Relaxed structures: BaVNiAs2

In BaVNiAs2, one Ni atom in 5 was replaced by Co, Cu or Zn. All runs used one cell of 25 atoms, in which the atoms and the lattice relaxed.

Co substituting for Ni in BaVNiAs2 (I-4m2), 1 in 5, spin-polarized, relaxed in r2SCAN:
{"group": "I-4", "cell": {"a": 8.961, "c": 13.216}, "sites": [["As", "4f", 0, 0.5, 0.6025], ["As", "8g", 0.0995, 0.7994, 0.1027], ["As", "8g", 0.1004, 0.7994, 0.3967], ["Ba", "2c", 0, 0.5, 0.25], ["Ba", "8g", 0.1, 0.7993, 0.7506], ["Co", "2b", 0, 0, 0.5], ["Ni", "8g", 0.1011, 0.3005, 0.9995], ["V", "2a", 0, 0, 0], ["V", "8g", 0.0998, 0.2997, 0.4999]]}

Co substituting for Ni in BaVNiAs2 (I-4m2), 1 in 5, spin-polarized, relaxed in PBEsol:
{"group": "I-4", "cell": {"a": 8.838, "c": 12.904}, "sites": [["As", "4f", 0, 0.5, 0.6046], ["As", "8g", 0.099, 0.8029, 0.3957], ["As", "8g", 0.1001, 0.8003, 0.1047], ["Ba", "2c", 0, 0.5, 0.25], ["Ba", "8g", 0.1001, 0.8003, 0.7497], ["Co", "2b", 0, 0, 0.5], ["Ni", "8g", 0.1, 0.3, 0.0006], ["V", "2a", 0, 0, 0], ["V", "8g", 0.0997, 0.2999, 0.4997]]}

Cu substituting for Ni in BaVNiAs2 (I-4m2), 1 in 5, spin-polarized, relaxed in r2SCAN:
{"group": "I-4", "cell": {"a": 8.998, "c": 13.213}, "sites": [["As", "4e", 0, 0, 0.353], ["As", "8g", 0.0999, 0.3004, 0.8525], ["As", "8g", 0.1024, 0.2943, 0.1466], ["Ba", "2a", 0, 0, 0], ["Ba", "8g", 0.0998, 0.2996, 0.5005], ["Cu", "2c", 0, 0.5, 0.25], ["Ni", "8g", 0.0989, 0.8, 0.7489], ["V", "2d", 0, 0.5, 0.75], ["V", "8g", 0.1006, 0.801, 0.2502]]}

Cu substituting for Ni in BaVNiAs2 (I-4m2), 1 in 5, spin-polarized, relaxed in PBEsol:
{"group": "I-4", "cell": {"a": 8.861, "c": 12.968}, "sites": [["As", "4f", 0, 0.5, 0.6049], ["As", "8g", 0.0999, 0.8001, 0.1045], ["As", "8g", 0.1024, 0.7942, 0.3944], ["Ba", "2c", 0, 0.5, 0.25], ["Ba", "8g", 0.0997, 0.7995, 0.7505], ["Cu", "2b", 0, 0, 0.5], ["Ni", "8g", 0.0991, 0.2999, 0.9989], ["V", "2a", 0, 0, 0], ["V", "8g", 0.1005, 0.3007, 0.5002]]}

Zn substituting for Ni in BaVNiAs2 (I-4m2), 1 in 5, spin-polarized, relaxed in r2SCAN:
{"group": "I-4", "cell": {"a": 9.019, "c": 13.268}, "sites": [["As", "4f", 0, 0.5, 0.6037], ["As", "8g", 0.0992, 0.801, 0.103], ["As", "8g", 0.1039, 0.7902, 0.3952], ["Ba", "2c", 0, 0.5, 0.25], ["Ba", "8g", 0.0994, 0.7984, 0.7518], ["Ni", "8g", 0.0983, 0.2998, 0.9981], ["V", "2a", 0, 0, 0], ["V", "8g", 0.1016, 0.3026, 0.5003], ["Zn", "2b", 0, 0, 0.5]]}

Zn substituting for Ni in BaVNiAs2 (I-4m2), 1 in 5, spin-polarized, relaxed in PBEsol:
{"group": "I-4", "cell": {"a": 8.868, "c": 13.041}, "sites": [["As", "4f", 0, 0.5, 0.6052], ["As", "8g", 0.0996, 0.8, 0.1046], ["As", "8g", 0.1048, 0.7893, 0.3926], ["Ba", "2c", 0, 0.5, 0.25], ["Ba", "8g", 0.0989, 0.7987, 0.7516], ["Ni", "8g", 0.0984, 0.2997, 0.9981], ["V", "2a", 0, 0, 0], ["V", "8g", 0.1008, 0.3013, 0.5003], ["Zn", "2b", 0, 0, 0.5]]}
